Relaxed structures from a DFT study of Al at the coincidence interface of Mo(110) with β-Si3N4(0001)

They can include metastable forms and reference structures, such as a clean host or a free molecule. Learned potentials proposed many of the starting structures, and made any amorphous part.

A periodic cell (AlMo89N64Si48), relaxed in r2SCAN with the first 43 atoms held:
202
Lattice="0 7.7175 0 -13.6428 0 0 -1.589 -1.1952 25.0863" pbc="T T T"
Mo -8.42 0.877 0.298
Mo -11.044 1.123 0.42
Mo -5.679 1.087 0.377
Mo -12.134 3.573 0.398
Mo -6.43 3.648 0.365
Mo -1.152 3.65 0.389
Mo -9.145 3.692 0.401
Mo -12.894 6.326 0.419
Mo -1.97 6.362 0.403
Mo -0.095 1.065 0.539
Mo -3.803 3.901 0.468
Mo -4.747 6.328 0.488
Mo -2.956 1.171 0.599
Mo -10.226 6.048 0.669
Mo -7.429 6.262 0.733
N -11.529 1.501 22.033
N -2.222 1.028 22.066
N -6.637 1.457 22.091
Si -14.833 2.458 22.116
N -9.056 4.964 22.099
N -4.761 5.199 22.065
N -13.46 5.405 22.12
Si -10.848 -0.092 22.189
Si -8.401 1.648 22.213
Si -4.013 3.615 22.18
N -2.261 3.849 22.215
Si -1.586 5.47 22.223
Si -7.99 6.339 22.232
N -9.079 0.025 22.329
N -4.514 -0.034 23.431
Si -12.052 2.371 23.426
N -13.751 2.521 23.428
Si -2.784 0.249 23.51
Si -5.623 1.343 23.496
Si -12.49 5.491 23.542
Si -5.175 6.053 23.508
N -11.491 -0.788 23.635
N -8.998 2.539 23.582
N -4.45 2.666 23.573
N -11.335 4.028 23.596
Si -9.538 4.213 23.588
N -6.906 6.341 23.62
N -2.11 6.243 23.74
Mo -10.155 2.352 2.578
Mo -7.412 2.398 2.607
Mo -0.171 4.973 2.6
Mo -11.983 7.512 2.647
Mo -6.501 -0.108 2.722
Mo -12.903 2.389 2.701
Mo -4.702 2.436 2.672
Mo -1.973 2.443 2.658
Mo -11.079 4.906 2.688
Mo -8.314 4.923 2.745
Mo -5.597 4.965 2.727
Mo -2.883 5.008 2.677
Mo -9.25 7.545 2.685
Mo -1.069 7.534 2.675
Mo -3.811 7.553 2.685
Mo -13.805 1.111 4.89
Mo -11.07 1.097 4.901
Mo -8.355 1.106 4.89
Mo -5.61 1.118 4.899
Mo -2.88 1.116 4.91
Mo -11.993 3.661 4.891
Mo -9.252 3.663 4.901
Mo -6.512 3.675 4.907
Mo -3.78 3.69 4.91
Mo -1.064 3.694 4.908
Mo -12.887 6.246 4.896
Mo -10.17 6.246 4.907
Mo -7.434 6.254 4.921
Mo -4.705 6.254 4.916
Mo -1.97 6.258 4.91
Mo -11.991 -0.177 7.125
Mo -9.247 -0.177 7.118
Mo -6.517 -0.18 7.144
Mo -3.78 -0.174 7.141
Mo -1.066 -0.171 7.136
Mo -12.882 2.395 7.142
Mo -10.165 2.393 7.111
Mo -7.426 2.396 7.124
Mo -4.693 2.403 7.124
Mo -1.977 2.408 7.137
Mo -11.076 4.961 7.13
Mo -8.344 4.959 7.119
Mo -13.801 4.967 7.152
Mo -5.605 4.975 7.151
Mo -2.877 4.983 7.155
Mo -8.334 1.124 9.33
Mo -5.624 1.052 9.314
Mo -9.245 3.681 9.327
Mo -6.524 3.694 9.299
Mo -12.882 6.25 9.332
Mo -11.046 1.103 9.367
Mo -2.896 1.087 9.369
Mo -13.833 1.165 9.365
Mo -11.962 3.651 9.378
Mo -3.786 3.699 9.384
Mo -1.079 3.698 9.395
Mo -10.171 6.213 9.353
Mo -4.716 6.232 9.421
Mo -7.434 6.252 9.396
Mo -1.996 6.271 9.425
Mo -4.759 2.421 11.364
Al -9.234 -0.177 11.459
Mo -12.047 -0.111 11.486
Mo -7.411 2.403 11.486
Mo -8.29 4.829 11.545
Mo -13.595 4.972 11.501
Mo -1.043 -0.17 11.553
Mo -6.449 -0.114 11.614
Mo -12.892 2.376 11.585
Mo -10.208 2.397 11.605
Mo -10.972 5 11.604
Mo -3.824 -0.062 11.749
Mo -2.079 2.278 11.714
Mo -5.659 5.017 11.656
Mo -2.868 5.003 11.662
N -2.367 0.673 13.128
N -11.561 1.392 13.316
N -6.819 1.326 13.442
N -2.372 3.641 13.357
Si -4.116 3.506 13.499
N -9.155 5.003 13.507
N -4.669 5.177 13.504
Si -1.358 6.101 13.465
Si -10.903 -0.345 13.568
N -9.174 -0.043 13.586
Si -8.555 1.61 13.576
Si -14.318 3.351 13.589
Si -8 6.333 13.562
N -13.676 4.999 13.79
N -4.608 0.012 14.712
Si -2.849 0.254 14.799
Si -5.719 1.393 14.823
Si -12.049 2.211 14.834
N -11.372 3.843 14.828
Si -9.623 4.08 14.89
Si -5.254 6.093 14.861
N -13.79 2.455 14.968
N -8.929 2.479 15.016
N -4.629 2.762 14.972
Si -12.45 5.204 15.012
N -7.013 6.258 14.987
N -2.044 6.436 14.997
N -11.455 6.643 15.028
N -2.334 1.083 16.279
N -11.597 1.394 16.325
N -6.637 1.423 16.341
Si -1.232 2.452 16.326
N -2.281 3.875 16.277
N -4.777 5.275 16.341
Si -10.863 -0.202 16.421
N -9.105 -0.012 16.384
Si -8.392 1.606 16.414
Si -4.052 3.664 16.351
N -9.123 4.898 16.369
N -13.44 5.292 16.446
Si -1.561 5.485 16.376
Si -8.045 6.29 16.404
N -4.572 0.012 17.734
Si -2.814 0.21 17.742
Si -5.621 1.431 17.767
Si -12.117 2.265 17.754
N -13.888 2.405 17.774
N -8.87 2.469 17.847
N -4.556 2.839 17.802
N -11.395 3.876 17.79
Si -9.629 4.063 17.813
Si -5.286 6.116 17.782
N -7.053 6.278 17.839
N -2.055 6.333 17.817
Si -12.439 5.296 17.86
N -11.373 6.703 17.869
N -2.291 1.03 19.199
N -11.607 1.439 19.206
N -6.601 1.462 19.226
Si -1.231 2.444 19.216
Si -4.036 3.669 19.25
N -2.275 3.866 19.236
N -4.798 5.262 19.223
Si -10.845 -0.152 19.291
N -9.085 0.022 19.315
Si -8.365 1.632 19.29
N -9.105 4.907 19.251
N -13.436 5.344 19.286
Si -1.567 5.48 19.276
Si -8.04 6.315 19.293
Si -2.801 0.191 20.648
Si -12.103 2.32 20.622
N -13.869 2.447 20.639
N -11.361 -0.963 20.746
N -4.563 0.002 20.675
Si -5.608 1.427 20.662
N -8.863 2.482 20.728
N -4.523 2.813 20.69
N -11.384 3.931 20.712
Si -9.606 4.087 20.704
Si -12.429 5.352 20.708
Si -5.281 6.104 20.669
N -7.04 6.31 20.729
N -2.076 6.305 20.731

A periodic cell (AlMo89N64Si48), relaxed in r2SCAN with the first 43 atoms held:
202
Lattice="0 7.7175 0 -13.6428 0 0 -1.589 -1.1952 25.0863" pbc="T T T"
Mo -8.42 0.877 0.298
Mo -11.044 1.123 0.42
Mo -5.679 1.087 0.377
Mo -12.134 3.573 0.398
Mo -6.43 3.648 0.365
Mo -1.152 3.65 0.389
Mo -9.145 3.692 0.401
Mo -12.894 6.326 0.419
Mo -1.97 6.362 0.403
Mo -0.095 1.065 0.539
Mo -3.803 3.901 0.468
Mo -4.747 6.328 0.488
Mo -2.956 1.171 0.599
Mo -10.226 6.048 0.669
Mo -7.429 6.262 0.733
N -11.529 1.501 22.033
N -2.222 1.028 22.066
N -6.637 1.457 22.091
Si -14.833 2.458 22.116
N -9.056 4.964 22.099
N -4.761 5.199 22.065
N -13.46 5.405 22.12
Si -10.848 -0.092 22.189
Si -8.401 1.648 22.213
Si -4.013 3.615 22.18
N -2.261 3.849 22.215
Si -1.586 5.47 22.223
Si -7.99 6.339 22.232
N -9.079 0.025 22.329
N -4.514 -0.034 23.431
Si -12.052 2.371 23.426
N -13.751 2.521 23.428
Si -2.784 0.249 23.51
Si -5.623 1.343 23.496
Si -12.49 5.491 23.542
Si -5.175 6.053 23.508
N -11.491 -0.788 23.635
N -8.998 2.539 23.582
N -4.45 2.666 23.573
N -11.335 4.028 23.596
Si -9.538 4.213 23.588
N -6.906 6.341 23.62
N -2.11 6.243 23.74
Mo -10.157 2.356 2.579
Mo -7.415 2.398 2.599
Mo -0.17 4.974 2.602
Mo -11.984 7.515 2.646
Mo -6.502 -0.11 2.724
Mo -12.908 2.392 2.703
Mo -4.706 2.436 2.675
Mo -1.977 2.444 2.662
Mo -11.083 4.91 2.686
Mo -8.313 4.921 2.747
Mo -5.599 4.96 2.722
Mo -2.887 5.01 2.684
Mo -9.252 7.545 2.683
Mo -1.073 7.535 2.672
Mo -3.811 7.554 2.684
Mo -13.809 1.112 4.89
Mo -11.077 1.096 4.9
Mo -8.357 1.11 4.887
Mo -5.612 1.123 4.886
Mo -2.882 1.117 4.903
Mo -11.996 3.662 4.898
Mo -9.259 3.662 4.889
Mo -6.505 3.672 4.921
Mo -3.783 3.695 4.913
Mo -1.074 3.698 4.909
Mo -10.175 6.247 4.899
Mo -12.908 6.251 4.901
Mo -7.437 6.256 4.919
Mo -4.711 6.256 4.917
Mo -1.974 6.26 4.908
Mo -11.998 -0.183 7.117
Mo -9.258 -0.171 7.117
Mo -6.524 -0.179 7.14
Mo -3.798 -0.182 7.117
Mo -12.906 2.405 7.127
Mo -10.168 2.387 7.112
Mo -7.428 2.413 7.111
Mo -1.974 2.418 7.122
Mo -13.81 4.966 7.147
Mo -11.086 4.962 7.127
Mo -8.354 4.965 7.119
Mo -5.608 4.983 7.135
Mo -1.099 -0.156 7.166
Mo -4.67 2.389 7.155
Mo -2.888 4.988 7.153
Mo -11.103 1.12 9.329
Mo -8.328 1.125 9.323
Mo -5.667 1.066 9.304
Mo -9.255 3.67 9.337
Mo -6.528 3.716 9.303
Mo -12.896 6.238 9.341
Mo -7.436 6.233 9.35
Al -2.922 1.086 9.382
Mo -13.812 1.15 9.359
Mo -11.96 3.66 9.379
Mo -3.811 3.734 9.38
Mo -1.113 3.677 9.404
Mo -10.172 6.232 9.353
Mo -1.985 6.248 9.42
Mo -4.7 6.287 9.442
Mo -4.728 2.401 11.34
Mo -9.197 -0.14 11.4
Mo -1.069 -0.166 11.528
Mo -12.037 -0.147 11.493
Mo -7.402 2.424 11.504
Mo -13.594 4.96 11.496
Mo -6.516 -0.099 11.626
Mo -10.2 2.333 11.586
Mo -12.892 2.373 11.589
Mo -8.315 4.83 11.552
Mo -10.977 5.049 11.6
Mo -5.673 5.049 11.646
Mo -2.121 2.287 11.733
Mo -2.878 5.016 11.683
Mo -3.819 -0.086 11.837
N -2.34 0.669 13.141
N -11.556 1.402 13.345
N -6.794 1.323 13.447
N -2.348 3.641 13.365
Si -4.098 3.505 13.486
N -9.141 4.982 13.517
N -4.648 5.176 13.493
Si -1.326 6.121 13.464
Si -10.897 -0.314 13.58
Si -8.531 1.591 13.579
Si -14.291 3.349 13.582
Si -8.012 6.33 13.567
N -9.17 -0.046 13.66
N -13.657 5.005 13.789
N -4.588 0.009 14.672
Si -2.824 0.253 14.807
Si -5.701 1.395 14.822
Si -12.041 2.217 14.85
N -11.36 3.844 14.842
Si -5.245 6.087 14.849
Si -9.612 4.071 14.899
N -13.78 2.461 14.975
N -8.913 2.473 15.013
N -4.612 2.763 14.962
Si -12.436 5.208 15.014
N -7.003 6.257 14.981
N -2.019 6.44 15
N -11.448 6.649 15.032
N -2.325 1.086 16.283
N -11.586 1.395 16.336
N -6.622 1.42 16.337
Si -1.223 2.457 16.328
Si -4.04 3.666 16.347
N -2.273 3.879 16.28
N -4.767 5.277 16.334
Si -10.853 -0.202 16.427
N -9.093 -0.014 16.399
Si -8.38 1.602 16.414
N -9.111 4.895 16.373
N -13.428 5.29 16.448
Si -1.546 5.485 16.377
Si -8.034 6.287 16.404
N -4.563 0.012 17.726
Si -2.804 0.21 17.744
Si -5.611 1.431 17.766
Si -12.109 2.265 17.76
N -13.881 2.407 17.778
N -8.859 2.469 17.846
N -4.549 2.842 17.797
N -11.386 3.875 17.796
Si -9.62 4.061 17.815
Si -5.278 6.116 17.779
N -7.043 6.277 17.839
N -2.046 6.334 17.817
Si -12.431 5.295 17.862
N -11.365 6.702 17.873
N -2.287 1.031 19.201
N -11.602 1.438 19.211
N -6.595 1.461 19.223
Si -1.227 2.444 19.218
Si -4.031 3.67 19.248
N -2.271 3.866 19.236
N -4.792 5.263 19.221
Si -10.839 -0.153 19.294
N -9.079 0.022 19.319
Si -8.359 1.631 19.29
N -9.098 4.907 19.252
N -13.432 5.343 19.287
Si -1.562 5.48 19.277
Si -8.034 6.315 19.293
Si -2.799 0.191 20.648
Si -12.101 2.32 20.624
N -13.867 2.448 20.641
N -11.358 -0.964 20.748
N -4.56 0.002 20.674
Si -5.606 1.427 20.662
N -8.86 2.482 20.727
N -4.521 2.813 20.689
N -11.381 3.931 20.714
Si -9.603 4.087 20.704
Si -12.427 5.351 20.71
Si -5.278 6.104 20.668
N -7.036 6.309 20.73
N -2.073 6.305 20.73

A periodic cell (AlMo89N64Si48), relaxed in r2SCAN with the first 43 atoms held:
202
Lattice="0 7.7175 0 -13.6428 0 0 -1.589 -1.1952 25.0863" pbc="T T T"
Mo -8.42 0.877 0.298
Mo -11.044 1.123 0.42
Mo -5.679 1.087 0.377
Mo -12.134 3.573 0.398
Mo -6.43 3.648 0.365
Mo -1.152 3.65 0.389
Mo -9.145 3.692 0.401
Mo -12.894 6.326 0.419
Mo -1.97 6.362 0.403
Mo -0.095 1.065 0.539
Mo -3.803 3.901 0.468
Mo -4.747 6.328 0.488
Mo -2.956 1.171 0.599
Mo -10.226 6.048 0.669
Mo -7.429 6.262 0.733
N -11.529 1.501 22.033
N -2.222 1.028 22.066
N -6.637 1.457 22.091
Si -14.833 2.458 22.116
N -9.056 4.964 22.099
N -4.761 5.199 22.065
N -13.46 5.405 22.12
Si -10.848 -0.092 22.189
Si -8.401 1.648 22.213
Si -4.013 3.615 22.18
N -2.261 3.849 22.215
Si -1.586 5.47 22.223
Si -7.99 6.339 22.232
N -9.079 0.025 22.329
N -4.514 -0.034 23.431
Si -12.052 2.371 23.426
N -13.751 2.521 23.428
Si -2.784 0.249 23.51
Si -5.623 1.343 23.496
Si -12.49 5.491 23.542
Si -5.175 6.053 23.508
N -11.491 -0.788 23.635
N -8.998 2.539 23.582
N -4.45 2.666 23.573
N -11.335 4.028 23.596
Si -9.538 4.213 23.588
N -6.906 6.341 23.62
N -2.11 6.243 23.74
Mo -10.151 2.366 2.577
Mo -7.405 2.412 2.602
Mo -0.165 4.985 2.601
Mo -11.978 7.524 2.642
Mo -6.498 -0.095 2.715
Mo -12.899 2.402 2.694
Mo -4.699 2.449 2.674
Mo -1.968 2.455 2.654
Mo -11.075 4.918 2.683
Mo -8.309 4.934 2.745
Mo -5.59 4.978 2.724
Mo -2.879 5.021 2.672
Mo -1.068 7.547 2.669
Mo -9.244 7.559 2.677
Mo -3.806 7.565 2.679
Mo -13.794 1.136 4.883
Mo -11.06 1.123 4.892
Mo -8.346 1.128 4.882
Mo -5.598 1.137 4.887
Mo -2.873 1.14 4.904
Mo -11.982 3.687 4.89
Mo -9.243 3.683 4.887
Mo -6.506 3.693 4.911
Mo -3.769 3.712 4.904
Mo -1.058 3.722 4.897
Mo -12.881 6.273 4.882
Mo -10.163 6.271 4.899
Mo -7.424 6.275 4.916
Mo -4.7 6.274 4.907
Mo -1.965 6.285 4.903
Mo -11.98 -0.143 7.118
Mo -9.236 -0.145 7.11
Mo -6.505 -0.145 7.138
Mo -3.763 -0.137 7.134
Mo -1.054 -0.134 7.12
Mo -12.881 2.442 7.114
Mo -10.148 2.425 7.105
Mo -7.408 2.436 7.114
Mo -4.678 2.44 7.117
Mo -1.957 2.446 7.123
Mo -13.788 5.01 7.137
Mo -11.06 4.992 7.116
Mo -8.337 5 7.116
Mo -5.575 5.006 7.139
Mo -2.872 5.023 7.146
Mo -5.611 1.081 9.309
Mo -2.894 1.135 9.34
Mo -11.058 1.172 9.314
Mo -8.314 1.158 9.32
Mo -9.234 3.708 9.336
Mo -6.516 3.738 9.296
Mo -12.854 6.303 9.318
Mo -7.411 6.262 9.347
Mo -13.804 1.205 9.352
Mo -11.947 3.73 9.385
Mo -3.765 3.73 9.386
Mo -1.034 3.781 9.36
Mo -10.147 6.271 9.352
Mo -4.711 6.288 9.416
Mo -1.967 6.326 9.404
Mo -4.772 2.403 11.333
Mo -9.17 -0.111 11.397
Mo -0.99 -0.1 11.49
Mo -12.003 -0.047 11.466
Mo -7.385 2.434 11.498
Al -1.967 2.455 11.517
Mo -8.307 4.858 11.534
Mo -13.635 5.115 11.547
Mo -6.472 -0.097 11.631
Mo -10.159 2.395 11.589
Mo -12.847 2.462 11.554
Mo -10.96 5.108 11.619
Mo -2.92 5.058 11.645
Mo -3.707 -0.025 11.72
Mo -5.641 5.08 11.656
N -2.363 3.437 13.165
N -2.262 0.213 13.256
N -11.561 1.412 13.329
N -6.794 1.31 13.457
Si -14.301 3.369 13.528
Si -4.105 3.43 13.487
N -9.204 4.996 13.496
N -4.636 5.107 13.52
Si -1.574 6.151 13.499
Si -10.904 -0.306 13.573
Si -8.527 1.598 13.582
Si -8.038 6.323 13.565
N -9.176 -0.037 13.656
N -13.77 5.087 13.796
N -4.635 -0.04 14.747
Si -5.712 1.356 14.844
Si -12.075 2.226 14.83
N -11.414 3.863 14.824
Si -2.883 0.129 14.893
N -13.816 2.465 14.937
Si -9.657 4.079 14.889
Si -5.268 6.033 14.859
N -8.933 2.484 15.009
N -4.607 2.708 14.979
Si -12.505 5.231 15
N -7.033 6.219 14.976
N -11.488 6.661 15.017
N -2.155 6.295 15.107
N -2.322 1.016 16.301
N -11.61 1.401 16.319
N -6.646 1.404 16.35
Si -1.241 2.402 16.311
N -2.299 3.804 16.296
N -4.81 5.221 16.349
Si -10.881 -0.2 16.416
N -9.118 -0.016 16.391
Si -8.402 1.602 16.413
Si -4.065 3.62 16.359
N -9.149 4.895 16.368
Si -1.581 5.403 16.435
Si -8.061 6.279 16.401
N -13.458 5.275 16.462
N -4.578 -0.022 17.742
Si -2.816 0.166 17.769
Si -5.628 1.4 17.776
Si -12.125 2.259 17.753
N -13.895 2.38 17.766
N -8.874 2.466 17.848
N -4.562 2.804 17.815
N -11.403 3.869 17.798
Si -9.639 4.057 17.815
Si -5.301 6.083 17.782
N -7.066 6.265 17.835
Si -12.446 5.288 17.863
N -2.073 6.285 17.858
N -11.387 6.702 17.866
N -2.29 1.007 19.207
N -11.609 1.435 19.205
N -6.608 1.444 19.232
Si -1.233 2.423 19.213
N -2.279 3.842 19.25
N -4.811 5.238 19.227
Si -10.851 -0.157 19.288
N -9.092 0.017 19.316
Si -8.37 1.626 19.29
Si -4.041 3.649 19.254
N -9.113 4.903 19.251
N -13.438 5.331 19.297
Si -1.569 5.455 19.304
Si -8.047 6.31 19.292
Si -12.104 2.316 20.62
N -13.869 2.439 20.637
N -11.362 -0.966 20.747
N -4.565 -0.007 20.677
Si -2.805 0.182 20.656
Si -5.611 1.417 20.664
N -8.864 2.48 20.728
N -4.526 2.802 20.698
N -11.384 3.927 20.718
Si -9.607 4.084 20.705
Si -12.427 5.347 20.711
Si -5.286 6.094 20.666
N -7.044 6.305 20.727
N -2.081 6.296 20.744

A periodic cell (Mo90N64Si48), relaxed in r2SCAN with the first 43 atoms held:
202
Lattice="0 7.7175 0 -13.6428 0 0 -1.589 -1.1952 25.0863" pbc="T T T"
Mo -8.42 0.877 0.298
Mo -11.044 1.123 0.42
Mo -5.679 1.087 0.377
Mo -12.134 3.573 0.398
Mo -6.43 3.648 0.365
Mo -1.152 3.65 0.389
Mo -9.145 3.692 0.401
Mo -12.894 6.326 0.419
Mo -1.97 6.362 0.403
Mo -0.095 1.065 0.539
Mo -3.803 3.901 0.468
Mo -4.747 6.328 0.488
Mo -2.956 1.171 0.599
Mo -10.226 6.048 0.669
Mo -7.429 6.262 0.733
N -11.529 1.501 22.033
N -2.222 1.028 22.066
N -6.637 1.457 22.091
Si -14.833 2.458 22.116
N -9.056 4.964 22.099
N -4.761 5.199 22.065
N -13.46 5.405 22.12
Si -10.848 -0.092 22.189
Si -8.401 1.648 22.213
Si -4.013 3.615 22.18
N -2.261 3.849 22.215
Si -1.586 5.47 22.223
Si -7.99 6.339 22.232
N -9.079 0.025 22.329
N -4.514 -0.034 23.431
Si -12.052 2.371 23.426
N -13.751 2.521 23.428
Si -2.784 0.249 23.51
Si -5.623 1.343 23.496
Si -12.49 5.491 23.542
Si -5.175 6.053 23.508
N -11.491 -0.788 23.635
N -8.998 2.539 23.582
N -4.45 2.666 23.573
N -11.335 4.028 23.596
Si -9.538 4.213 23.588
N -6.906 6.341 23.62
N -2.11 6.243 23.74
Mo -10.156 2.355 2.578
Mo -7.411 2.399 2.602
Mo -0.172 4.973 2.603
Mo -11.985 7.513 2.644
Mo -6.502 -0.109 2.72
Mo -12.905 2.39 2.698
Mo -4.704 2.437 2.675
Mo -1.974 2.443 2.658
Mo -11.082 4.908 2.684
Mo -8.314 4.923 2.745
Mo -5.596 4.965 2.724
Mo -2.885 5.009 2.678
Mo -9.25 7.546 2.683
Mo -1.073 7.535 2.671
Mo -3.811 7.553 2.68
Mo -13.807 1.113 4.889
Mo -11.074 1.097 4.896
Mo -8.357 1.106 4.885
Mo -5.608 1.118 4.89
Mo -2.883 1.115 4.909
Mo -11.993 3.661 4.893
Mo -9.255 3.66 4.889
Mo -6.516 3.673 4.91
Mo -3.781 3.69 4.911
Mo -1.069 3.697 4.907
Mo -12.894 6.248 4.889
Mo -10.175 6.247 4.899
Mo -7.435 6.253 4.919
Mo -4.709 6.253 4.917
Mo -1.974 6.261 4.909
Mo -11.994 -0.179 7.12
Mo -9.252 -0.176 7.114
Mo -6.52 -0.177 7.142
Mo -3.783 -0.172 7.142
Mo -1.072 -0.171 7.135
Mo -12.9 2.399 7.126
Mo -10.166 2.389 7.108
Mo -7.423 2.403 7.117
Mo -4.694 2.404 7.124
Mo -1.981 2.406 7.138
Mo -13.807 4.966 7.148
Mo -11.082 4.958 7.122
Mo -8.352 4.965 7.115
Mo -5.596 4.975 7.143
Mo -2.882 4.985 7.157
Mo -5.628 1.05 9.317
Mo -11.083 1.124 9.322
Mo -8.335 1.117 9.321
Mo -9.251 3.672 9.332
Mo -6.535 3.695 9.298
Mo -10.166 6.224 9.347
Mo -7.431 6.233 9.349
Mo -12.886 6.253 9.333
Mo -2.9 1.089 9.369
Mo -13.833 1.16 9.365
Mo -11.96 3.66 9.38
Mo -3.787 3.694 9.39
Mo -1.081 3.7 9.393
Mo -4.728 6.241 9.433
Mo -2.002 6.267 9.422
Mo -9.196 -0.15 11.404
Mo -4.76 2.418 11.37
Mo -1.046 -0.178 11.545
Mo -12.022 -0.146 11.467
Mo -7.405 2.414 11.491
Mo -13.596 4.969 11.502
Mo -6.495 -0.091 11.627
Mo -10.2 2.339 11.588
Mo -12.898 2.356 11.588
Mo -8.324 4.841 11.555
Mo -10.978 5.029 11.592
Mo -5.673 5.04 11.647
Mo -2.081 2.272 11.725
Mo -2.871 4.999 11.664
Mo -3.8 -0.066 11.761
N -2.351 0.672 13.136
N -11.555 1.413 13.348
N -2.365 3.64 13.361
N -6.795 1.327 13.45
Si -4.111 3.513 13.498
N -9.138 4.98 13.52
N -4.663 5.183 13.497
Si -1.353 6.102 13.468
Si -10.903 -0.301 13.573
Si -8.532 1.593 13.579
Si -14.308 3.35 13.592
Si -8.016 6.332 13.572
N -9.173 -0.044 13.66
N -13.67 5.002 13.789
N -4.598 0.014 14.709
Si -2.839 0.254 14.806
Si -5.705 1.398 14.832
N -11.366 3.851 14.842
Si -12.044 2.224 14.853
Si -9.615 4.073 14.901
Si -5.25 6.095 14.857
N -13.785 2.463 14.977
N -8.918 2.474 15.013
N -4.619 2.768 14.974
Si -12.443 5.214 15.012
N -7.009 6.261 14.986
N -2.037 6.437 15
N -11.456 6.655 15.025
N -2.327 1.085 16.283
N -11.591 1.399 16.336
N -6.63 1.424 16.344
Si -1.228 2.456 16.331
N -2.277 3.879 16.283
N -4.772 5.279 16.34
Si -10.859 -0.199 16.424
N -9.1 -0.012 16.4
Si -8.387 1.605 16.416
Si -4.046 3.669 16.354
N -9.116 4.897 16.375
N -13.434 5.296 16.446
Si -1.553 5.487 16.379
Si -8.04 6.291 16.407
N -4.567 0.014 17.735
Si -2.81 0.212 17.745
Si -5.616 1.433 17.77
Si -12.113 2.267 17.762
N -13.885 2.408 17.779
N -8.865 2.471 17.848
N -4.552 2.842 17.803
N -11.391 3.878 17.797
Si -9.625 4.064 17.817
Si -5.282 6.118 17.782
N -7.048 6.279 17.842
N -2.051 6.335 17.819
Si -12.435 5.298 17.861
N -11.37 6.704 17.871
N -2.289 1.032 19.202
N -11.604 1.439 19.211
N -6.599 1.463 19.227
Si -1.229 2.445 19.219
N -2.273 3.867 19.239
N -4.795 5.264 19.224
Si -10.842 -0.152 19.292
N -9.082 0.023 19.32
Si -8.363 1.633 19.291
Si -4.033 3.671 19.251
N -9.102 4.908 19.253
N -13.434 5.345 19.287
Si -1.564 5.481 19.278
Si -8.037 6.316 19.294
Si -2.8 0.191 20.648
Si -12.102 2.321 20.624
N -13.868 2.449 20.641
N -11.359 -0.964 20.747
N -4.562 0.003 20.676
Si -5.607 1.428 20.663
N -8.862 2.483 20.728
N -4.522 2.813 20.691
N -11.383 3.932 20.715
Si -9.605 4.088 20.705
Si -12.428 5.352 20.709
Si -5.279 6.105 20.669
N -7.038 6.31 20.73
N -2.075 6.306 20.732
